Relaxed structures from a DFT study of the etch step *Ga + *AsH + HF(g) + HF(g) → *Ga-F + *AsH-H + HF(g) (HF splitting its H-F bond over Ga and AsH, with a second HF as the proton's relay) on GaAs(110), with one OH on each top Ga and one H on each top As

They can include metastable forms and reference structures, such as a clean host or a free molecule. Learned potentials proposed many of the starting structures, and made any amorphous part.

A slab (As30F2Ga30H26O12), relaxed in r2SCAN+rVV10 with the first 42 atoms held:
100
Lattice="11.9803 0 0 0 11.2952 0 0 0 25" pbc="T T F"
H 0.693 4.458 6.005
H 4.683 4.457 6.003
H 8.671 4.458 6
H 0.688 10.106 6.002
H 4.677 10.106 6
H 8.676 10.107 6.001
O 3.862 4.509 6.504
O 7.853 4.507 6.505
O 11.853 4.505 6.507
O 3.858 10.156 6.505
O 7.857 10.155 6.505
O 11.848 10.156 6.504
H 2.028 2.266 6.864
H 6.022 2.264 6.863
H 10.014 2.266 6.864
H 2.027 7.912 6.863
H 6.022 7.912 6.863
H 10.016 7.911 6.863
Ga 0.007 5.607 7.942
Ga 4 5.609 7.94
Ga 7.993 5.608 7.941
Ga 0.006 11.257 7.94
Ga 3.999 11.257 7.94
Ga 7.994 11.256 7.94
As 2.003 1.36 8.065
As 5.997 1.359 8.065
As 9.991 1.36 8.066
As 2.004 7.007 8.065
As 5.997 7.007 8.065
As 9.991 7.006 8.065
Ga 1.995 2.848 10.015
Ga 5.989 2.847 10.014
Ga 9.982 2.848 10.015
As 0 4.254 9.992
As 3.993 4.253 9.988
As 7.986 4.253 9.988
Ga 1.995 8.495 10.015
Ga 5.989 8.495 10.014
Ga 9.983 8.493 10.014
As -0.001 9.901 9.988
As 3.993 9.901 9.988
As 7.987 9.9 9.988
Ga 3.99 0 11.99
As 1.995 1.412 11.997
As 5.991 1.411 11.981
As 9.984 1.409 11.998
Ga 11.976 5.638 12.006
Ga 3.98 5.667 11.979
Ga 8.001 5.664 11.979
As 1.985 7.072 12
As 5.991 7.064 11.992
As 9.992 7.075 12
Ga -0.001 11.29 11.996
Ga 7.99 11.291 11.998
Ga 5.987 2.919 13.895
Ga 2.003 2.831 13.986
Ga 9.97 2.809 14
As 11.972 4.22 14.006
As 3.974 4.274 13.973
As 8.006 4.265 13.969
Ga 1.993 8.48 13.999
Ga 5.998 8.49 13.977
Ga 9.977 8.487 13.999
As 0.001 9.893 14.006
As 3.996 9.892 13.994
As 7.986 9.906 14.016
As 6.013 1.492 15.839
As 2.006 6.981 15.944
As 6.005 6.996 15.917
As 9.994 6.985 15.937
Ga 4.094 0.037 15.969
As 2.03 1.344 15.957
As 9.957 1.316 15.973
Ga 0.011 5.574 16.046
Ga 4.014 5.592 16.042
Ga 7.997 5.59 16.03
Ga 0.013 11.271 16.032
Ga 7.893 11.272 16.066
H 2.046 2.26 17.149
H 5.989 2.361 17.063
H 6.034 7.898 17.119
H 10.014 2.239 17.16
H 2.009 7.876 17.157
H 9.972 7.875 17.153
O 3.929 4.428 17.429
O 7.841 4.449 17.432
O 11.869 4.392 17.417
O 4.335 10.256 17.447
O 11.932 10.16 17.486
O 7.353 10.268 17.473
H 5.26 10.218 17.747
H 8.619 4.448 18
H 4.7 4.482 18.002
H 0.797 10.008 17.953
H 8.114 9.967 17.996
H 0.544 4.54 18.106
H 10.745 9.853 18.137
H 3.232 9.873 18.19
F 9.835 9.615 18.509
F 2.342 9.616 18.598

A slab (As30F2Ga30H26O12), relaxed in r2SCAN+rVV10 with the first 42 atoms held:
100
Lattice="11.9803 0 0 0 11.2952 0 0 0 25" pbc="T T F"
H 0.693 4.458 6.005
H 4.683 4.457 6.003
H 8.671 4.458 6
H 0.688 10.106 6.002
H 4.677 10.106 6
H 8.676 10.107 6.001
O 3.862 4.509 6.504
O 7.853 4.507 6.505
O 11.853 4.505 6.507
O 3.858 10.156 6.505
O 7.857 10.155 6.505
O 11.848 10.156 6.504
H 2.028 2.266 6.864
H 6.022 2.264 6.863
H 10.014 2.266 6.864
H 2.027 7.912 6.863
H 6.022 7.912 6.863
H 10.016 7.911 6.863
Ga 0.007 5.607 7.942
Ga 4 5.609 7.94
Ga 7.993 5.608 7.941
Ga 0.006 11.257 7.94
Ga 3.999 11.257 7.94
Ga 7.994 11.256 7.94
As 2.003 1.36 8.065
As 5.997 1.359 8.065
As 9.991 1.36 8.066
As 2.004 7.007 8.065
As 5.997 7.007 8.065
As 9.991 7.006 8.065
Ga 1.995 2.848 10.015
Ga 5.989 2.847 10.014
Ga 9.982 2.848 10.015
As 0 4.254 9.992
As 3.993 4.253 9.988
As 7.986 4.253 9.988
Ga 1.995 8.495 10.015
Ga 5.989 8.495 10.014
Ga 9.983 8.493 10.014
As -0.001 9.901 9.988
As 3.993 9.901 9.988
As 7.987 9.9 9.988
Ga 4.01 0.021 11.976
Ga 11.968 0.012 11.989
As 1.997 1.416 11.998
As 6.002 1.429 12
As 9.973 1.42 11.984
Ga 0.002 5.648 11.996
Ga 3.992 5.638 12.002
Ga 7.981 5.649 11.993
As 1.998 7.063 11.982
As 5.984 7.055 11.994
As 9.983 7.057 11.998
Ga 7.983 11.282 12.003
Ga 1.991 8.583 13.886
Ga 2.006 2.812 14.007
Ga 5.999 2.842 13.999
Ga 9.963 2.858 13.953
As 0.012 4.235 14
As 3.99 4.244 14.022
As 7.982 4.271 14.007
Ga 5.985 8.445 14.001
Ga 9.99 8.475 13.987
As 4.022 9.907 13.957
As 7.977 9.862 14
As 11.954 9.929 13.997
As 2.031 7.162 15.832
As 1.987 1.306 15.95
As 5.996 1.327 15.933
As 9.956 1.374 15.871
Ga 0.103 5.723 15.937
Ga 3.929 5.663 16.029
As 6.002 6.962 15.986
As 10.005 6.983 15.964
Ga 4 11.205 16.021
Ga 8.005 11.229 16.035
Ga 8.013 5.56 16.107
Ga 11.928 11.249 16.08
H 2.034 2.216 17.146
H 6.037 2.231 17.138
H 9.9 2.285 17.062
H 10.084 7.907 17.147
H 1.984 8.035 17.054
H 5.988 7.909 17.155
O 4.017 9.928 17.307
O 11.727 10.002 17.378
O 7.919 4.42 17.503
O 3.375 4.652 17.458
O 0.456 4.752 17.503
O 8.017 10.127 17.47
H 1.404 4.623 17.698
H 8.895 10.093 17.867
H 8.759 4.268 17.955
H 11.639 4.101 18.105
H 4.065 4.406 18.082
H 4.333 10.238 18.161
H 11.794 10.442 18.234
F 10.816 3.503 18.612
F 11.766 1.266 18.748
H 11.366 2.152 18.758

A slab (As30FGa30H25O12), relaxed in r2SCAN+rVV10 with the first 42 atoms held:
98
Lattice="11.9803 0 0 0 11.2952 0 0 0 25" pbc="T T F"
H 0.693 4.458 6.005
H 4.683 4.457 6.003
H 8.671 4.458 6
H 0.688 10.106 6.002
H 4.677 10.106 6
H 8.676 10.107 6.001
O 3.862 4.509 6.504
O 7.853 4.507 6.505
O 11.853 4.505 6.507
O 3.858 10.156 6.505
O 7.857 10.155 6.505
O 11.848 10.156 6.504
H 2.028 2.266 6.864
H 6.022 2.264 6.863
H 10.014 2.266 6.864
H 2.027 7.912 6.863
H 6.022 7.912 6.863
H 10.016 7.911 6.863
Ga 0.007 5.607 7.942
Ga 4 5.609 7.94
Ga 7.993 5.608 7.941
Ga 0.006 11.257 7.94
Ga 3.999 11.257 7.94
Ga 7.994 11.256 7.94
As 2.003 1.36 8.065
As 5.997 1.359 8.065
As 9.991 1.36 8.066
As 2.004 7.007 8.065
As 5.997 7.007 8.065
As 9.991 7.006 8.065
Ga 1.995 2.848 10.015
Ga 5.989 2.847 10.014
Ga 9.982 2.848 10.015
As 0 4.254 9.992
As 3.993 4.253 9.988
As 7.986 4.253 9.988
Ga 1.995 8.495 10.015
Ga 5.989 8.495 10.014
Ga 9.983 8.493 10.014
As -0.001 9.901 9.988
As 3.993 9.901 9.988
As 7.987 9.9 9.988
Ga 4.002 0.022 11.984
Ga 7.986 0.001 11.99
Ga 11.974 0.022 11.979
As 1.998 1.427 11.994
As 5.999 1.428 11.992
As 9.976 1.427 11.997
Ga 3.995 5.637 12.014
Ga 7.989 5.632 12.002
Ga 11.975 5.631 12.022
As 1.995 7.036 11.961
As 5.989 7.049 11.987
As 9.986 7.047 11.982
Ga 2.005 8.553 13.845
Ga 5.967 8.493 13.943
Ga 10.015 8.494 13.935
Ga 1.991 2.832 13.993
Ga 9.978 2.827 14.004
Ga 5.993 2.855 13.978
As 3.984 4.249 14.049
As 7.992 4.266 14.024
As 0.005 9.916 13.967
As 4.001 9.923 13.98
As 7.991 9.855 13.965
As 11.978 4.241 14.057
F 2.013 7.445 15.277
As 1.993 1.317 15.929
As 6.02 1.321 15.881
As 9.963 1.295 15.926
As 5.936 7.055 15.92
As 10.034 7.066 15.915
Ga 7.99 5.709 16.031
Ga 7.981 11.183 16.009
Ga 11.962 11.216 16.044
Ga 4.018 11.241 16.051
Ga 4.19 5.373 16.237
Ga 11.729 5.333 16.26
H 1.969 2.211 17.147
H 6.065 2.207 17.093
H 9.982 2.177 17.141
H 5.998 7.964 17.117
H 10.021 7.977 17.111
As 1.979 5.77 17.261
O 5.091 4.298 17.432
O 7.753 10.091 17.444
O 11.05 4.183 17.481
O 8.151 4.665 17.506
O 11.836 10.129 17.486
O 3.944 10.194 17.525
H 10.103 4.323 17.649
H 7.272 4.391 17.803
H 2.014 7.131 17.88
H 0.718 9.914 17.856
H 4.813 10.095 17.928
H 4.512 3.84 18.048
H 8.533 10.043 18.006
H 1.985 4.953 18.535

A slab (As30FGa30H25O12), relaxed in r2SCAN+rVV10 with the first 42 atoms held:
98
Lattice="11.9803 0 0 0 11.2952 0 0 0 25" pbc="T T F"
H 0.693 4.458 6.005
H 4.683 4.457 6.003
H 8.671 4.458 6
H 0.688 10.106 6.002
H 4.677 10.106 6
H 8.676 10.107 6.001
O 3.862 4.509 6.504
O 7.853 4.507 6.505
O 11.853 4.505 6.507
O 3.858 10.156 6.505
O 7.857 10.155 6.505
O 11.848 10.156 6.504
H 2.028 2.266 6.864
H 6.022 2.264 6.863
H 10.014 2.266 6.864
H 2.027 7.912 6.863
H 6.022 7.912 6.863
H 10.016 7.911 6.863
Ga 0.007 5.607 7.942
Ga 4 5.609 7.94
Ga 7.993 5.608 7.941
Ga 0.006 11.257 7.94
Ga 3.999 11.257 7.94
Ga 7.994 11.256 7.94
As 2.003 1.36 8.065
As 5.997 1.359 8.065
As 9.991 1.36 8.066
As 2.004 7.007 8.065
As 5.997 7.007 8.065
As 9.991 7.006 8.065
Ga 1.995 2.848 10.015
Ga 5.989 2.847 10.014
Ga 9.982 2.848 10.015
As 0 4.254 9.992
As 3.993 4.253 9.988
As 7.986 4.253 9.988
Ga 1.995 8.495 10.015
Ga 5.989 8.495 10.014
Ga 9.983 8.493 10.014
As -0.001 9.901 9.988
As 3.993 9.901 9.988
As 7.987 9.9 9.988
Ga 3.998 0.024 11.98
Ga 7.985 0.005 11.99
Ga 11.973 0.027 11.976
As 1.997 1.43 11.994
As 5.996 1.431 12
As 9.974 1.43 12
Ga 3.995 5.634 12.014
Ga 7.987 5.63 12.008
Ga 11.976 5.634 12.017
As 1.996 7.035 11.956
As 5.988 7.045 11.984
As 9.985 7.046 11.985
Ga 1.992 8.547 13.84
Ga 5.961 8.502 13.931
Ga 10.014 8.504 13.931
Ga 1.996 2.837 13.992
Ga 5.977 2.834 14.007
Ga 9.992 2.831 14.008
As 7.987 4.247 14.033
As 0.002 9.925 13.964
As 3.987 9.917 13.967
As 7.986 9.858 13.959
As 0.006 4.249 14.05
As 3.986 4.253 14.051
F 1.973 7.431 15.262
As 1.999 1.328 15.926
As 6.012 1.286 15.913
As 9.966 1.286 15.92
As 5.926 7.072 15.911
As 10.059 7.073 15.91
Ga 7.991 5.741 15.977
Ga 4 11.222 16.042
Ga 7.99 11.166 16.013
Ga 11.976 11.225 16.045
Ga 4.211 5.342 16.26
Ga 11.771 5.343 16.255
H 6.008 2.139 17.148
H 2.003 2.212 17.148
H 6.016 7.987 17.103
H 10.02 7.99 17.101
H 9.976 2.143 17.152
As 2.002 5.757 17.276
O 7.991 4.597 17.43
O 7.877 10.036 17.434
O 4.951 4.203 17.464
O 11.033 4.205 17.463
H 5.918 4.277 17.49
H 10.067 4.282 17.493
O 3.863 10.113 17.469
O 11.858 10.137 17.488
H 0.746 9.912 17.838
H 2.016 7.134 17.86
H 4.667 10.106 17.998
H 8.649 10.098 18.006
H 7.988 5.069 18.27
H 2.005 4.962 18.558

A slab (As30FGa30H25O12), relaxed in r2SCAN+rVV10 with the first 42 atoms held:
98
Lattice="11.9803 0 0 0 11.2952 0 0 0 25" pbc="T T F"
H 0.693 4.458 6.005
H 4.683 4.457 6.003
H 8.671 4.458 6
H 0.688 10.106 6.002
H 4.677 10.106 6
H 8.676 10.107 6.001
O 3.862 4.509 6.504
O 7.853 4.507 6.505
O 11.853 4.505 6.507
O 3.858 10.156 6.505
O 7.857 10.155 6.505
O 11.848 10.156 6.504
H 2.028 2.266 6.864
H 6.022 2.264 6.863
H 10.014 2.266 6.864
H 2.027 7.912 6.863
H 6.022 7.912 6.863
H 10.016 7.911 6.863
Ga 0.007 5.607 7.942
Ga 4 5.609 7.94
Ga 7.993 5.608 7.941
Ga 0.006 11.257 7.94
Ga 3.999 11.257 7.94
Ga 7.994 11.256 7.94
As 2.003 1.36 8.065
As 5.997 1.359 8.065
As 9.991 1.36 8.066
As 2.004 7.007 8.065
As 5.997 7.007 8.065
As 9.991 7.006 8.065
Ga 1.995 2.848 10.015
Ga 5.989 2.847 10.014
Ga 9.982 2.848 10.015
As 0 4.254 9.992
As 3.993 4.253 9.988
As 7.986 4.253 9.988
Ga 1.995 8.495 10.015
Ga 5.989 8.495 10.014
Ga 9.983 8.493 10.014
As -0.001 9.901 9.988
As 3.993 9.901 9.988
As 7.987 9.9 9.988
Ga 4 0.02 11.982
Ga 7.985 0.001 11.991
Ga 11.972 0.027 11.978
As 1.998 1.428 11.994
As 5.997 1.428 11.999
As 9.973 1.429 11.995
Ga 3.999 5.634 12.016
Ga 7.986 5.629 12.005
Ga 11.976 5.639 12.016
As 1.997 7.036 11.958
As 5.99 7.046 11.983
As 9.984 7.048 11.987
Ga 1.983 8.553 13.839
Ga 5.963 8.49 13.939
Ga 10.011 8.495 13.943
Ga 2.003 2.842 13.986
Ga 5.989 2.832 14.005
Ga 9.976 2.842 13.99
As 0.005 4.244 14.048
As 7.984 4.262 14.031
As 3.989 9.908 13.969
As 7.985 9.854 13.962
As 11.974 9.931 13.972
As 3.995 4.252 14.054
F 1.923 7.435 15.262
As 2.006 1.331 15.916
As 6.012 1.289 15.919
As 9.952 1.304 15.903
As 5.953 7.068 15.922
As 10.053 7.058 15.92
Ga 7.996 5.714 16.034
Ga 4.006 11.215 16.038
Ga 7.988 11.166 16.013
Ga 11.967 11.248 16.046
Ga 11.797 5.372 16.232
Ga 4.255 5.335 16.263
H 2.034 2.22 17.136
H 6.001 2.163 17.139
H 9.922 2.197 17.11
H 6.016 7.979 17.116
H 10.043 7.968 17.117
As 2.029 5.788 17.259
O 10.906 4.281 17.424
O 7.911 10.043 17.437
O 3.838 10.089 17.45
O 4.934 4.176 17.475
O 7.84 4.665 17.508
O 11.84 10.2 17.518
H 5.88 4.319 17.647
H 8.721 4.385 17.795
H 0.727 9.914 17.825
H 2.023 7.161 17.854
H 8.708 10.084 17.976
H 11.482 3.903 18.095
H 4.586 10.143 18.053
H 2.031 4.996 18.55

A slab (As30FGa30H25O12), relaxed in r2SCAN+rVV10 with the first 42 atoms held:
98
Lattice="11.9803 0 0 0 11.2952 0 0 0 25" pbc="T T F"
H 0.693 4.458 6.005
H 4.682 4.457 6.003
H 8.671 4.458 6
H 0.688 10.106 6.002
H 4.677 10.106 6
H 8.676 10.107 6.001
O 3.862 4.509 6.504
O 7.853 4.507 6.505
O 11.853 4.505 6.507
O 3.858 10.156 6.504
O 7.857 10.155 6.505
O 11.848 10.156 6.504
H 2.028 2.266 6.864
H 6.022 2.264 6.863
H 10.014 2.266 6.864
H 2.027 7.912 6.863
H 6.022 7.912 6.863
H 10.016 7.911 6.863
Ga 0.007 5.608 7.942
Ga 4 5.609 7.94
Ga 7.993 5.608 7.94
Ga 0.006 11.257 7.94
Ga 3.999 11.257 7.94
Ga 7.994 11.256 7.94
As 2.003 1.36 8.065
As 5.998 1.359 8.064
As 9.991 1.36 8.066
As 2.004 7.007 8.065
As 5.997 7.007 8.065
As 9.991 7.006 8.065
Ga 1.995 2.848 10.015
Ga 5.989 2.847 10.014
Ga 9.982 2.848 10.015
As 0 4.254 9.992
As 3.993 4.253 9.988
As 7.986 4.253 9.988
Ga 1.995 8.494 10.015
Ga 5.989 8.495 10.014
Ga 9.983 8.494 10.014
As -0.001 9.901 9.988
As 3.993 9.901 9.988
As 7.987 9.9 9.988
Ga 4 0.02 11.982
Ga 7.984 0.001 11.99
Ga 11.972 0.027 11.979
As 1.998 1.428 11.994
As 5.997 1.428 11.998
As 9.973 1.428 11.994
Ga 3.998 5.635 12.016
Ga 7.987 5.63 12.004
Ga 11.975 5.639 12.017
As 1.997 7.037 11.96
As 5.99 7.047 11.983
As 9.984 7.049 11.986
Ga 1.985 8.554 13.843
Ga 5.964 8.491 13.938
Ga 10.012 8.495 13.943
Ga 2.002 2.84 13.986
Ga 5.989 2.835 14
Ga 9.974 2.84 13.99
As 0.003 4.242 14.048
As 7.985 4.263 14.028
As 3.99 9.911 13.972
As 7.985 9.855 13.962
As 11.975 9.93 13.974
As 3.994 4.252 14.053
F 1.93 7.44 15.269
As 2.004 1.33 15.918
As 6.01 1.296 15.914
As 9.95 1.302 15.903
As 5.952 7.066 15.921
As 10.052 7.057 15.919
Ga 7.995 5.713 16.033
Ga 4.007 11.221 16.04
Ga 7.982 11.17 16.012
Ga 11.965 11.248 16.047
Ga 11.793 5.369 16.232
Ga 4.255 5.333 16.262
H 2.032 2.219 17.138
H 6.002 2.17 17.135
H 9.917 2.196 17.109
H 6.019 7.975 17.116
H 10.043 7.967 17.117
As 2.025 5.778 17.258
O 10.898 4.284 17.425
O 7.879 10.051 17.439
O 4.933 4.179 17.478
O 7.841 4.664 17.507
O 3.851 10.115 17.468
O 11.834 10.205 17.523
H 5.88 4.321 17.649
H 8.723 4.385 17.794
H 0.719 9.912 17.829
H 2.016 7.146 17.866
H 4.642 10.116 18.017
H 8.676 10.072 17.978
H 11.477 3.88 18.079
H 2.025 4.976 18.542

A slab (As30FGa30H25O12), relaxed in r2SCAN+rVV10 with the first 42 atoms held:
98
Lattice="11.9803 0 0 0 11.2952 0 0 0 25" pbc="T T F"
H 0.693 4.458 6.005
H 4.683 4.457 6.003
H 8.671 4.458 6
H 0.688 10.106 6.002
H 4.677 10.106 6
H 8.676 10.107 6.001
O 3.862 4.509 6.504
O 7.853 4.507 6.505
O 11.853 4.505 6.507
O 3.858 10.156 6.505
O 7.857 10.155 6.505
O 11.848 10.156 6.504
H 2.028 2.266 6.864
H 6.022 2.264 6.863
H 10.014 2.266 6.864
H 2.027 7.912 6.863
H 6.022 7.912 6.863
H 10.016 7.911 6.863
Ga 0.007 5.607 7.942
Ga 4 5.609 7.94
Ga 7.993 5.608 7.941
Ga 0.006 11.257 7.94
Ga 3.999 11.257 7.94
Ga 7.994 11.256 7.94
As 2.003 1.36 8.065
As 5.997 1.359 8.065
As 9.991 1.36 8.066
As 2.004 7.007 8.065
As 5.997 7.007 8.065
As 9.991 7.006 8.065
Ga 1.995 2.848 10.015
Ga 5.989 2.847 10.014
Ga 9.982 2.848 10.015
As 0 4.254 9.992
As 3.993 4.253 9.988
As 7.986 4.253 9.988
Ga 1.995 8.495 10.015
Ga 5.989 8.495 10.014
Ga 9.983 8.493 10.014
As -0.001 9.901 9.988
As 3.993 9.901 9.988
As 7.987 9.9 9.988
Ga 4 5.691 11.946
Ga 11.972 0.034 11.974
As 2.025 1.387 11.999
As 5.968 1.387 11.971
As 9.965 1.41 11.997
Ga 0.017 5.656 11.998
Ga 7.969 5.667 11.975
As 9.981 7.044 11.974
As 2.005 7.09 12
As 5.985 7.099 12.016
Ga 7.967 11.278 12.008
Ga 4.005 11.192 12.079
Ga 2.024 2.893 13.911
Ga 5.979 2.866 13.891
As 4.008 4.291 13.93
Ga 2.161 8.581 13.948
As 0.01 9.797 13.888
Ga 9.997 2.865 13.951
As 0.009 4.268 14.018
As 7.989 4.254 13.96
Ga 9.944 8.436 13.962
Ga 5.849 8.53 14.023
As 7.947 9.848 14.003
As 4.01 10.109 14.253
H 1.515 0.352 15.867
As 9.923 1.348 15.916
As 9.984 6.977 15.937
As 2.006 7.079 15.861
Ga 11.605 10.942 15.931
As 6.156 1.643 15.993
Ga 3.898 5.556 16.027
Ga 7.984 5.576 16.012
As 5.94 6.929 15.96
Ga 7.874 11.221 16.019
As 2.224 1.694 16.114
Ga 0.053 5.64 16.074
H 6.813 2.69 16.866
H 1.195 2.302 17.03
H 2.044 7.945 17.091
H 9.94 7.914 17.115
H 10.07 2.147 17.181
H 5.95 7.81 17.182
O 8.069 4.337 17.344
O 3.281 4.354 17.253
Ga 4.29 1.037 17.373
O 11.916 9.978 17.407
O 0.201 4.555 17.512
O 7.802 10.173 17.49
H 1.14 4.502 17.747
H 3.866 3.881 17.864
H 6.918 10.227 17.88
O 4.509 10.636 17.949
H 8.374 4.684 18.187
H 11.447 10.305 18.181
F 4.207 2.207 18.732
H 4.09 10.495 18.805
